Relaxed structures from a DFT study of interstitial H in amorphous In-Ga oxide (In:Ga = 2:1)

They can include metastable forms and reference structures, such as a clean host or a free molecule. Learned potentials proposed many of the starting structures, and made any amorphous part.

A periodic cell (Ga24HIn48O108, charge +1), relaxed in HSE06:
181
Lattice="13.2072 0 0 0 13.2072 0 0 0 13.2072" pbc="T T T"
Ga 12.623 7.622 0.071
O 4.483 12.054 0.077
O 12.796 0.74 0.171
O 4.819 7.732 0.232
Ga 1.421 0.309 0.312
O 12.974 3.77 0.33
O 0.724 8.917 0.349
In 5.415 5.733 0.397
O 9.864 11.43 0.404
In 1.68 5.129 0.534
O 3.808 4.269 0.704
Ga 11.426 4.696 0.789
O 6.567 9.857 0.964
In 7.923 11.388 1.185
In 11.348 12.766 1.219
O 9.744 0.837 1.402
In 7.069 2.875 1.419
O 12.063 6.348 1.421
Ga 3.552 11.286 1.4
O 2.324 6.897 1.488
O 1.791 12 1.474
O 6.814 4.876 1.643
O 5.278 1.77 1.705
In 0.236 10.485 1.682
O 8.785 7.417 1.807
O 3.538 9.502 1.861
O 1.726 1.392 1.952
In 13.122 2.653 2.301
In 3.379 2.933 2.276
In 5.516 8.855 2.324
O 11.196 3.752 2.397
O 1.461 4.108 2.402
O 7.167 12.7 2.638
O 12.097 11.584 2.715
Ga 9.336 8.809 2.898
O 8.873 10.514 2.882
O 11.958 1.121 3.035
O 5.704 6.96 3.05
In 7.708 6.151 3.072
Ga 11.575 6.703 3.113
O 3.962 12.162 3.063
Ga 2.351 0.077 3.195
In 10.001 1.914 3.183
O 8.102 2.747 3.178
In 2.428 8.225 3.21
O 0.662 9.211 3.209
O 11.103 8.465 3.284
In 5.567 0.543 3.434
O 3.54 1.406 3.879
O 3.692 4.146 3.982
O 10.116 5.914 4.115
O 6.152 9.859 4.061
In 1.485 5.16 4.22
O 12.806 6.118 4.315
In 8.166 11.87 4.306
O 8.436 8.033 4.433
O 9.744 0.046 4.503
O 1.116 12.814 4.459
In 12.119 12.765 4.471
In 4.827 5.833 4.563
O 2.891 6.716 4.553
O 0.034 3.403 4.722
In 12.504 9.267 4.72
O 3.281 9.545 4.714
O 7.006 5.268 4.876
O 5.942 2.066 4.959
In 11.401 4.391 4.973
In 4.689 11.088 4.967
O 9.955 2.885 5.213
In 7.76 3.188 5.221
O 6.308 12.631 5.206
Ga 9.824 7.243 5.418
Ga 7.098 9.051 5.432
O 11.678 10.957 5.456
In 3.999 2.774 5.565
O 0.81 8.355 5.928
O 8.304 10.414 5.966
O 11.224 8.187 6.093
Ga 2.484 9.03 6.239
O 3.749 12.574 6.213
In 1.874 0.158 6.265
O 12.025 0.559 6.335
O 6.356 7.627 6.345
In 9.938 0.828 6.445
O 2.156 2.195 6.416
Ga 0.727 3.312 6.442
O 1.369 5.072 6.41
Ga 6.166 0.816 6.517
O 4.453 4.852 6.451
O 7.924 1.475 6.782
Ga 7.267 5.974 6.756
O 5.535 10.309 6.85
O 11.728 5.287 6.937
O 9.013 6.535 6.88
In 12.905 7.028 7.037
In 10.517 10.418 7.049
O 7.501 4.064 7.163
O 4.935 2.062 7.389
In 2.879 6.015 7.425
O 3.581 8.012 7.443
O 2.187 10.472 7.373
O 9.481 12.187 7.67
In 7.459 11.314 7.798
O 12.851 2.941 7.86
In 4.117 11.511 7.973
O 6.016 12.852 8.068
O 0.986 12.982 8.08
In 5.401 4.173 8.236
O 12.38 10.25 8.195
In 5.597 8.494 8.253
In 12.443 0.98 8.376
O 10.27 1.651 8.406
Ga 0.714 11.181 8.35
Ga 11.876 4.355 8.55
O 6.488 6.048 8.488
O 1.351 7.157 8.52
In 8.37 2.701 8.572
O 10.039 9.039 8.558
In 9.951 6.834 8.673
O 7.33 9.471 8.735
O 11.947 7.297 8.968
O 3.782 5.299 9.116
O 10.188 4.695 9.266
In 2.483 8.849 9.269
In 5.056 1.15 9.374
O 4.24 9.961 9.39
O 6.339 2.868 9.528
Ga 11.753 9.182 9.599
O 3.515 12.721 9.662
O 11.875 12.807 9.82
In 9.781 13.175 9.781
O 13.001 4.826 9.922
O 1.469 10.536 9.874
O 8.279 11.736 10.038
In 8.757 9.534 10.211
O 8.313 1.506 10.335
O 3.574 2.375 10.276
In 0.44 6.743 10.394
O 5.501 7.648 10.363
In 7.091 6.168 10.512
Ga 4.08 6.432 10.534
O 8.962 7.149 10.452
In 2.183 0.849 10.615
O 0.235 1.656 10.55
O 10.7 10.209 10.796
O 8.054 4.327 10.895
O 12.992 8.687 10.938
O 2.627 7.478 11.002
O 5.634 0.102 11.097
Ga 9.869 4.452 11.13
In 4.129 11.256 11.193
Ga 7.174 2.701 11.304
Ga 7.029 12.134 11.298
O 11.112 3.129 11.425
O 6.07 10.57 11.383
Ga 12.46 0.245 11.515
H 10.802 2.198 11.537
In 0.115 3.511 11.475
O 4.874 5.169 11.597
O 1.029 12.6 11.745
O 10.511 0.57 11.791
Ga 3.851 3.536 11.795
In 0.743 10.419 11.793
O 2.077 4.136 11.914
O 8.469 9.209 12.238
O 5.56 2.703 12.311
O 2.788 10.166 12.334
O 0.325 6.285 12.425
In 6.363 8.769 12.361
O 7.147 6.717 12.563
Ga 10.728 10.186 12.62
O 2.844 1.176 12.663
O 10.246 5.388 12.706
Ga 9.065 0.843 12.919
O 8.16 2.455 12.943
In 9.179 7.286 12.879
O 7.625 12.862 12.872
In 4.931 0.818 12.992
O 12.386 11.068 13.067
In 2.797 8.264 13.171
O 10.976 8.415 13.16

A periodic cell (Ga24HIn48O108, charge +1), relaxed in r2SCAN:
181
Lattice="13.2072 0 0 0 13.2072 0 0 0 13.2072" pbc="T T T"
O 10.961 8.442 0.006
O 12.823 0.769 0.216
O 4.844 7.74 0.223
O 4.531 11.988 0.169
Ga 1.438 0.304 0.334
O 12.931 3.742 0.331
O 0.737 8.931 0.334
O 9.762 11.449 0.272
In 5.416 5.73 0.425
In 1.647 5.135 0.522
O 3.806 4.246 0.666
Ga 11.42 4.696 0.85
O 6.701 9.762 0.943
In 7.872 11.441 1.192
In 11.281 12.775 1.16
O 9.673 0.844 1.346
In 7.056 2.878 1.444
O 12.105 6.368 1.405
O 2.349 6.886 1.487
Ga 3.528 11.285 1.464
O 1.77 11.984 1.493
O 6.768 4.873 1.721
In 0.185 10.485 1.692
O 5.251 1.785 1.77
O 8.785 7.432 1.805
O 3.538 9.49 1.86
O 1.741 1.383 1.975
In 13.118 2.611 2.271
In 3.371 2.932 2.285
In 5.538 8.86 2.291
O 1.456 4.101 2.375
O 11.214 3.773 2.484
O 12.013 11.585 2.693
O 7.114 12.69 2.695
Ga 9.326 8.844 2.871
O 8.918 10.565 2.853
O 11.921 1.107 3.024
In 7.727 6.162 3.089
Ga 11.598 6.751 3.088
O 5.698 6.977 3.053
O 3.937 12.166 3.115
Ga 2.33 0.08 3.237
In 9.958 1.868 3.178
O 8.072 2.713 3.212
In 2.434 8.213 3.218
O 0.658 9.202 3.202
O 11.094 8.501 3.291
In 5.553 0.565 3.506
O 3.511 1.409 3.939
O 3.667 4.168 3.992
O 6.177 9.891 4.04
O 10.108 5.943 4.073
In 1.495 5.154 4.207
O 12.816 6.15 4.308
In 8.157 11.845 4.326
O 8.416 8.04 4.405
O 9.726 0.041 4.525
O 1.067 12.803 4.467
In 12.057 12.765 4.477
In 4.84 5.856 4.588
O 2.887 6.729 4.608
O 0.064 3.392 4.686
In 12.509 9.286 4.729
O 3.292 9.538 4.715
In 11.395 4.37 4.863
O 7.007 5.264 4.876
O 5.927 2.082 5.011
In 4.693 11.093 4.972
O 9.946 2.881 5.237
In 7.763 3.197 5.244
O 6.341 12.637 5.288
Ga 9.818 7.256 5.389
Ga 7.071 9.024 5.418
O 11.683 10.968 5.488
In 3.976 2.792 5.596
O 0.815 8.359 5.924
O 8.319 10.353 5.965
O 11.191 8.217 6.112
Ga 2.5 9.006 6.242
O 3.744 12.577 6.21
In 1.858 0.152 6.271
O 6.288 7.593 6.303
O 11.968 0.575 6.367
Ga 0.708 3.303 6.421
O 1.344 5.075 6.425
In 9.889 0.818 6.502
O 2.143 2.193 6.469
O 4.474 4.844 6.475
Ga 6.188 0.854 6.575
O 7.927 1.545 6.842
Ga 7.237 5.985 6.75
O 5.538 10.292 6.843
O 11.713 5.281 6.861
O 8.976 6.573 6.854
In 12.933 6.983 6.996
In 10.472 10.331 7.037
O 7.441 4.11 7.174
O 4.908 2.08 7.43
In 2.896 5.995 7.431
O 2.184 10.441 7.388
O 3.605 8.005 7.459
In 7.42 11.312 7.747
O 9.471 12.139 7.662
O 12.819 2.904 7.819
In 4.094 11.503 7.976
O 0.952 12.933 8.066
O 5.999 12.852 8.094
O 12.327 10.19 8.19
In 5.427 4.115 8.279
In 5.604 8.455 8.274
Ga 0.662 11.135 8.323
In 12.448 0.959 8.406
Ga 11.858 4.325 8.467
O 6.514 6.085 8.53
O 1.374 7.155 8.511
O 10.167 1.624 8.55
In 8.498 2.951 8.622
In 9.964 6.785 8.636
O 9.996 8.954 8.643
O 7.348 9.437 8.684
O 11.964 7.275 8.938
O 10.115 4.56 9.043
O 3.822 5.286 9.13
In 2.514 8.849 9.288
In 5.018 1.119 9.388
O 4.278 9.963 9.419
O 6.468 2.706 9.507
Ga 11.732 9.146 9.628
O 3.449 12.721 9.615
O 12.965 4.828 9.848
O 11.907 12.77 9.841
In 9.814 13.13 9.845
O 1.373 10.467 9.859
O 8.258 11.759 10.004
In 8.724 9.703 10.186
O 3.592 2.405 10.297
In 0.445 6.726 10.362
O 5.533 7.639 10.417
O 0.232 1.666 10.545
In 2.194 0.86 10.644
In 7.096 6.058 10.562
Ga 4.099 6.407 10.564
O 9.243 6.563 10.607
O 8.109 4.134 10.695
O 10.708 10.275 10.779
O 8.148 1.07 10.856
O 2.634 7.447 11.014
O 12.91 8.63 11.028
O 5.471 0.014 11.123
Ga 9.858 4.692 11.057
In 4.239 11.28 11.22
O 11.097 3.279 11.263
Ga 7.09 12.356 11.294
Ga 7.173 2.627 11.36
O 6.223 10.644 11.397
Ga 12.47 0.273 11.542
H 10.775 2.381 11.5
In 0.075 3.549 11.451
O 4.93 5.123 11.587
O 10.578 0.607 11.831
In 0.744 10.43 11.803
O 1.031 12.605 11.768
Ga 3.848 3.506 11.866
O 2.061 4.141 11.897
O 8.48 9.007 12.076
O 5.572 2.652 12.349
In 6.374 8.759 12.298
O 2.817 10.161 12.265
O 0.288 6.247 12.393
O 7.164 6.616 12.576
Ga 10.721 10.186 12.605
O 2.886 1.161 12.7
Ga 8.983 0.925 12.814
O 10.193 5.318 12.827
In 9.205 7.215 12.923
O 8.211 2.623 12.996
O 7.438 12.982 13.017
In 4.994 0.754 13.086
O 12.355 11.087 13.07
Ga 12.619 7.65 13.193
In 2.815 8.282 13.171

A periodic cell (Ga24HIn48O108, charge +1), relaxed in HSE06:
181
Lattice="13.2072 0 0 0 13.2072 0 0 0 13.2072" pbc="T T T"
Ga 12.631 7.643 0.001
O 12.82 0.757 0.231
O 4.846 7.737 0.199
O 4.512 12.001 0.172
Ga 1.428 0.286 0.338
O 12.933 3.749 0.318
O 0.737 8.935 0.338
O 9.777 11.401 0.305
In 5.407 5.729 0.397
In 1.661 5.134 0.524
O 3.808 4.246 0.676
Ga 11.424 4.699 0.84
O 6.717 9.738 0.947
In 11.271 12.764 1.143
In 7.88 11.42 1.205
O 9.684 0.838 1.356
O 12.101 6.367 1.404
In 7.035 2.899 1.467
O 2.346 6.901 1.456
Ga 3.529 11.292 1.478
O 1.769 11.974 1.491
O 6.729 4.889 1.728
In 0.187 10.489 1.695
O 5.252 1.778 1.76
O 8.787 7.419 1.814
O 3.555 9.493 1.861
O 1.739 1.378 1.974
In 13.111 2.604 2.24
In 3.363 2.927 2.28
In 5.542 8.873 2.298
O 1.45 4.093 2.371
O 11.227 3.769 2.463
O 12.031 11.615 2.678
O 7.091 12.659 2.699
Ga 9.337 8.828 2.883
O 8.89 10.538 2.874
O 11.923 1.134 3.056
In 7.692 6.18 3.084
Ga 11.606 6.736 3.092
O 5.695 7.006 3.087
O 3.923 12.165 3.127
Ga 2.325 0.089 3.244
In 9.963 1.873 3.179
O 8.078 2.717 3.204
In 2.428 8.221 3.201
O 0.662 9.221 3.212
O 11.104 8.488 3.289
In 5.544 0.556 3.499
O 3.517 1.409 3.927
O 3.665 4.145 3.986
O 10.138 5.934 4.088
O 6.152 9.87 4.063
In 1.483 5.142 4.206
O 12.831 6.145 4.296
In 8.145 11.849 4.324
O 8.434 8.024 4.416
O 9.707 0.038 4.522
O 2.881 6.71 4.541
O 1.06 12.829 4.476
In 12.049 12.767 4.472
In 4.818 5.825 4.555
O 0.072 3.413 4.717
In 12.508 9.272 4.734
O 3.283 9.532 4.721
In 11.406 4.362 4.872
O 6.998 5.284 4.871
O 5.923 2.08 4.996
In 4.683 11.083 4.989
O 9.944 2.893 5.213
In 7.764 3.196 5.225
O 6.319 12.638 5.279
Ga 9.834 7.233 5.4
Ga 7.097 9.015 5.407
O 11.674 10.955 5.469
In 3.981 2.789 5.589
O 0.811 8.359 5.935
O 8.298 10.369 5.954
O 11.199 8.209 6.11
Ga 2.497 9.004 6.247
O 3.72 12.557 6.22
In 1.863 0.164 6.267
O 11.917 0.559 6.366
Ga 0.726 3.321 6.443
O 1.385 5.077 6.428
O 6.35 7.633 6.378
In 9.854 0.797 6.498
O 2.15 2.195 6.453
O 4.481 4.854 6.459
Ga 6.184 0.86 6.564
O 7.918 1.546 6.809
Ga 7.249 5.986 6.759
O 11.762 5.27 6.865
O 9 6.548 6.865
O 5.506 10.323 6.871
In 12.939 6.99 7.009
In 10.476 10.351 7.038
O 7.459 4.099 7.137
O 4.911 2.086 7.423
In 2.912 5.996 7.445
O 2.185 10.427 7.402
O 3.605 8.002 7.461
In 7.409 11.329 7.731
O 9.444 12.129 7.652
O 12.834 2.893 7.837
In 4.079 11.518 7.992
O 0.924 12.924 8.03
O 5.996 12.867 8.088
O 12.315 10.214 8.194
In 5.44 4.108 8.257
In 5.599 8.522 8.273
Ga 0.667 11.129 8.316
In 12.426 0.947 8.372
O 10.121 1.627 8.539
Ga 11.874 4.325 8.475
O 6.545 6.003 8.543
O 1.378 7.154 8.519
In 8.494 2.977 8.603
In 9.973 6.792 8.643
O 9.996 8.962 8.635
O 7.337 9.496 8.706
O 11.964 7.284 8.932
O 10.131 4.559 9.04
O 3.839 5.273 9.12
In 2.508 8.854 9.29
In 5.028 1.124 9.394
O 4.26 9.974 9.425
O 6.481 2.704 9.491
Ga 11.737 9.151 9.622
O 3.451 12.727 9.633
O 11.871 12.83 9.841
O 12.97 4.84 9.859
O 1.36 10.462 9.855
In 9.792 13.186 9.88
O 8.28 11.782 10.044
In 8.742 9.731 10.177
O 3.591 2.387 10.299
In 0.447 6.736 10.365
O 5.559 7.632 10.375
Ga 4.122 6.415 10.535
O 0.253 1.677 10.573
In 7.119 6.06 10.551
O 9.249 6.546 10.592
In 2.195 0.859 10.663
O 8.116 4.127 10.696
O 10.717 10.255 10.788
O 8.155 1.086 10.895
O 2.66 7.453 10.994
O 12.925 8.635 11.01
O 5.48 0.011 11.127
Ga 9.861 4.689 11.051
In 4.236 11.28 11.23
O 11.105 3.284 11.265
Ga 7.085 12.335 11.32
Ga 7.172 2.631 11.364
In 0.088 3.558 11.449
O 6.203 10.638 11.419
Ga 12.468 0.301 11.543
H 10.784 2.398 11.527
O 4.915 5.132 11.585
Ga 3.848 3.515 11.844
In 0.745 10.43 11.8
O 1.009 12.604 11.764
O 10.578 0.617 11.862
O 2.064 4.13 11.913
O 8.465 8.967 12.03
O 5.553 2.646 12.324
In 6.381 8.751 12.296
O 2.811 10.155 12.251
O 0.31 6.26 12.391
O 7.164 6.601 12.561
Ga 10.745 10.17 12.609
O 2.871 1.136 12.702
Ga 8.968 0.934 12.835
O 10.189 5.319 12.823
In 9.2 7.207 12.924
O 8.171 2.617 13.026
O 7.467 12.947 13.027
In 4.968 0.764 13.075
O 12.367 11.069 13.074
In 2.821 8.286 13.155
O 10.964 8.418 13.187

A periodic cell (Ga24HIn48O108, charge +1), relaxed in r2SCAN:
181
Lattice="13.2072 0 0 0 13.2072 0 0 0 13.2072" pbc="T T T"
Ga 12.616 7.689 0.014
O 10.954 8.488 0.003
O 4.354 11.993 0.038
O 12.87 0.828 0.135
O 4.807 7.649 0.246
Ga 1.461 0.34 0.281
O 9.685 11.411 0.309
O 12.937 3.804 0.4
In 5.48 5.623 0.438
O 0.705 8.997 0.36
In 1.681 5.115 0.518
O 3.825 4.289 0.716
Ga 11.418 4.764 0.879
O 6.534 9.789 0.931
In 11.167 12.88 0.933
H 7.681 4.282 0.998
O 9.802 1.262 1.119
In 7.797 11.377 1.16
In 7.599 1.516 1.426
O 12.101 6.434 1.433
Ga 3.502 11.243 1.409
O 2.252 6.902 1.511
O 1.756 12.003 1.467
O 7.082 4.794 1.575
O 5.325 1.652 1.716
In 0.096 10.576 1.672
O 8.75 7.492 1.814
O 3.504 9.458 1.835
O 1.805 1.403 1.918
In 5.478 8.692 2.24
In 13.198 2.659 2.293
In 3.487 2.918 2.268
O 1.523 4.106 2.394
O 11.262 3.878 2.54
O 11.882 11.727 2.545
O 7.283 12.908 2.623
O 5.749 6.754 2.896
Ga 9.295 8.868 2.913
O 8.785 10.567 2.865
O 11.986 1.189 3.022
O 3.958 12.136 3.047
In 7.836 6.099 3.09
Ga 11.593 6.791 3.115
Ga 2.329 0.065 3.161
In 10.116 2.051 3.197
O 8.132 2.591 3.176
In 2.345 8.241 3.207
O 0.61 9.314 3.204
O 11.065 8.537 3.325
In 5.491 0.541 3.509
O 3.503 1.384 3.925
O 3.726 4.141 3.996
O 6.081 9.766 3.969
O 10.098 5.976 4.088
In 1.524 5.17 4.201
O 12.818 6.184 4.332
In 8.231 11.918 4.33
O 8.396 8.045 4.426
O 1.07 12.769 4.392
In 12.052 12.772 4.393
O 9.788 0.085 4.497
In 4.879 5.84 4.58
O 2.925 6.735 4.552
O 0.084 3.429 4.692
O 3.225 9.533 4.699
In 12.507 9.286 4.767
In 11.435 4.438 4.918
O 7.067 5.207 4.859
In 4.664 11.038 4.901
O 5.943 2.044 4.996
In 7.796 3.138 5.226
O 6.347 12.59 5.187
O 9.994 2.936 5.26
Ga 9.799 7.29 5.414
Ga 7.012 9.036 5.399
O 11.625 10.98 5.435
In 3.994 2.777 5.596
O 0.816 8.324 5.917
O 8.297 10.365 5.919
O 11.189 8.222 6.138
O 3.744 12.535 6.143
In 1.847 0.118 6.204
O 6.277 7.535 6.239
Ga 2.492 8.989 6.247
O 12.035 0.563 6.304
O 2.155 2.158 6.439
Ga 0.744 3.297 6.415
O 1.376 5.072 6.414
Ga 6.212 0.829 6.533
In 9.949 0.815 6.486
O 4.507 4.834 6.472
Ga 7.266 5.934 6.735
O 7.962 1.481 6.815
O 5.556 10.229 6.758
O 11.708 5.289 6.93
O 8.991 6.559 6.87
In 12.942 6.98 7.034
In 10.478 10.32 7.042
O 7.484 4.061 7.207
O 4.945 2.055 7.402
In 2.921 5.963 7.445
O 2.167 10.44 7.359
O 3.588 7.981 7.455
In 7.408 11.299 7.689
O 9.455 12.098 7.7
O 12.869 2.922 7.828
In 4.087 11.472 7.918
O 5.987 12.814 8.016
O 0.995 12.927 8.039
In 5.613 8.406 8.239
O 12.337 10.152 8.165
In 5.483 4.1 8.266
Ga 0.656 11.135 8.32
In 12.478 0.952 8.357
O 10.286 1.564 8.481
Ga 11.844 4.28 8.509
O 6.531 6.138 8.496
O 1.369 7.088 8.541
O 9.977 8.941 8.649
In 8.545 2.844 8.747
In 9.972 6.75 8.657
O 7.311 9.482 8.698
O 11.963 7.261 8.958
O 10.105 4.476 9.13
O 3.868 5.263 9.127
In 2.508 8.809 9.31
In 5.024 1.105 9.352
O 4.276 9.934 9.353
O 6.464 2.695 9.515
Ga 11.72 9.135 9.627
O 3.464 12.686 9.584
O 1.371 10.441 9.838
O 11.961 12.703 9.753
In 9.872 13.094 9.855
O 12.808 4.782 9.999
O 3.528 2.401 10.138
In 8.706 9.747 10.18
O 8.249 11.851 10.158
In 0.418 6.675 10.398
O 5.513 7.636 10.414
In 2.171 0.858 10.546
O 0.193 1.655 10.489
In 7.112 6.129 10.542
Ga 4.1 6.378 10.576
O 9.271 6.596 10.624
O 8.562 1.572 10.696
O 8.028 4.263 10.776
O 10.688 10.287 10.76
O 5.542 0.01 11.046
O 2.62 7.395 11.008
O 12.9 8.619 11.024
Ga 9.834 4.7 11.137
In 4.175 11.258 11.152
Ga 7.115 2.722 11.389
O 6.147 10.59 11.403
Ga 12.531 0.199 11.465
Ga 7.031 12.235 11.457
In 13.129 3.437 11.553
O 4.892 5.093 11.601
O 10.865 3.204 11.659
Ga 3.784 3.46 11.743
O 1.074 12.577 11.715
In 0.736 10.406 11.79
O 10.683 0.326 11.888
O 2 4.058 11.91
O 8.425 9.057 12.077
O 5.444 2.604 12.202
O 2.806 10.05 12.174
In 6.31 8.719 12.304
Ga 9.712 1.879 12.357
O 0.319 6.294 12.442
O 2.859 1.212 12.59
O 7.147 6.653 12.58
Ga 10.695 10.22 12.59
O 10.145 5.4 12.913
In 9.188 7.285 12.934
In 4.942 0.745 13.013
O 8.111 2.737 13.02
O 12.322 11.142 12.994
O 7.192 13.022 13.129
In 2.776 8.234 13.173

A periodic cell (Ga24HIn48O108, charge +1), relaxed in HSE06:
181
Lattice="13.2072 0 0 0 13.2072 0 0 0 13.2072" pbc="T T T"
Ga 12.631 7.681 0.028
O 4.36 11.99 0.048
O 12.864 0.819 0.16
O 4.815 7.659 0.237
Ga 1.449 0.322 0.286
O 9.686 11.373 0.316
O 12.949 3.815 0.378
In 5.469 5.631 0.416
O 0.7 9.006 0.362
In 1.714 5.117 0.53
O 3.834 4.335 0.793
Ga 11.424 4.767 0.857
O 6.586 9.746 0.938
In 11.148 12.86 0.908
O 9.802 1.248 1.131
H 7.645 4.291 1.05
In 7.802 11.361 1.166
In 7.603 1.483 1.43
O 12.099 6.431 1.429
Ga 3.498 11.254 1.42
O 2.247 6.929 1.479
O 1.751 11.998 1.467
O 7.054 4.837 1.593
O 5.317 1.633 1.706
In 0.094 10.581 1.677
O 8.767 7.481 1.823
O 3.518 9.467 1.837
O 1.808 1.401 1.914
In 13.187 2.648 2.242
In 5.477 8.71 2.242
In 3.479 2.916 2.273
O 1.502 4.098 2.396
O 11.266 3.874 2.503
O 11.899 11.763 2.528
O 7.265 12.889 2.621
O 5.747 6.8 2.949
Ga 9.311 8.863 2.913
O 8.772 10.552 2.875
O 11.992 1.233 3.075
In 7.811 6.131 3.104
Ga 11.59 6.773 3.112
O 3.941 12.136 3.06
Ga 2.321 0.074 3.167
In 10.12 2.072 3.189
O 8.129 2.568 3.166
In 2.34 8.246 3.189
O 0.616 9.331 3.212
O 11.076 8.525 3.322
In 5.478 0.538 3.502
O 3.504 1.383 3.92
O 3.707 4.114 4.006
O 6.062 9.756 3.987
O 10.114 5.969 4.097
In 1.497 5.156 4.207
O 12.816 6.177 4.324
In 8.215 11.924 4.318
O 8.42 8.038 4.429
O 1.06 12.796 4.4
In 12.037 12.777 4.388
O 9.773 0.07 4.495
In 4.843 5.801 4.545
O 2.906 6.713 4.489
O 0.085 3.456 4.736
O 3.224 9.516 4.703
In 12.508 9.273 4.767
In 11.441 4.436 4.935
O 7.056 5.225 4.865
In 4.651 11.03 4.917
O 5.931 2.046 4.985
O 9.984 2.959 5.227
In 7.793 3.135 5.206
O 6.324 12.591 5.173
Ga 9.816 7.274 5.42
Ga 7.041 9.029 5.378
O 11.631 10.968 5.423
In 3.992 2.769 5.599
O 0.81 8.324 5.931
O 8.271 10.384 5.899
O 11.195 8.221 6.135
In 1.849 0.129 6.2
Ga 2.494 8.975 6.249
O 3.717 12.515 6.156
O 11.981 0.546 6.304
O 6.353 7.59 6.323
O 2.156 2.158 6.434
Ga 0.758 3.314 6.445
O 1.411 5.074 6.43
Ga 6.206 0.833 6.518
In 9.911 0.785 6.48
O 4.516 4.846 6.459
Ga 7.283 5.935 6.742
O 7.952 1.473 6.769
O 5.515 10.263 6.787
O 11.751 5.282 6.941
O 9.021 6.531 6.876
In 12.951 6.986 7.049
In 10.492 10.341 7.043
O 7.509 4.043 7.183
O 4.949 2.062 7.397
O 2.175 10.412 7.376
In 2.939 5.958 7.466
O 3.592 7.97 7.456
In 7.389 11.307 7.655
O 9.429 12.082 7.693
O 12.877 2.909 7.85
In 4.075 11.478 7.933
O 5.986 12.827 8.007
O 0.963 12.913 8.005
In 5.509 4.096 8.239
In 5.614 8.463 8.235
O 12.329 10.176 8.173
In 12.45 0.94 8.322
Ga 0.669 11.123 8.309
O 10.244 1.563 8.457
Ga 11.862 4.283 8.523
O 6.552 6.065 8.503
O 1.375 7.092 8.553
O 9.978 8.951 8.636
In 8.549 2.863 8.739
In 9.982 6.763 8.658
O 7.3 9.54 8.717
O 11.963 7.269 8.953
O 10.125 4.467 9.137
O 3.886 5.241 9.126
In 5.034 1.104 9.35
In 2.506 8.815 9.309
O 4.263 9.938 9.364
O 6.474 2.693 9.504
Ga 11.725 9.14 9.621
O 3.467 12.681 9.602
O 1.359 10.434 9.837
O 11.92 12.767 9.756
In 9.848 13.141 9.874
O 12.834 4.793 10.004
O 3.519 2.371 10.12
In 8.723 9.776 10.165
O 8.274 11.866 10.211
In 0.423 6.692 10.402
O 5.544 7.627 10.378
O 0.214 1.667 10.52
In 7.139 6.134 10.526
In 2.169 0.84 10.565
Ga 4.125 6.388 10.551
O 9.273 6.581 10.6
O 8.579 1.597 10.696
O 8.026 4.262 10.787
O 10.698 10.269 10.763
O 5.548 0.017 11.049
O 2.654 7.409 10.991
O 12.91 8.623 11.008
Ga 9.834 4.694 11.134
In 4.172 11.251 11.166
Ga 7.116 2.721 11.388
O 6.128 10.585 11.429
Ga 12.522 0.232 11.466
In 13.16 3.454 11.549
Ga 7.019 12.222 11.472
O 4.864 5.101 11.608
O 10.868 3.214 11.683
Ga 3.794 3.465 11.668
O 1.035 12.573 11.71
In 0.727 10.405 11.788
O 10.681 0.337 11.911
O 2.029 4.037 11.94
O 8.42 9.016 12.025
O 5.426 2.601 12.177
O 2.791 10.059 12.173
In 6.325 8.71 12.3
Ga 9.712 1.893 12.373
O 0.352 6.307 12.44
O 2.851 1.16 12.587
O 7.144 6.643 12.563
Ga 10.708 10.198 12.588
O 10.152 5.414 12.898
In 9.181 7.279 12.937
In 4.93 0.746 13.006
O 8.092 2.707 13.029
O 12.32 11.123 13.003
O 7.194 12.996 13.141
In 2.785 8.247 13.159
O 10.958 8.463 13.187
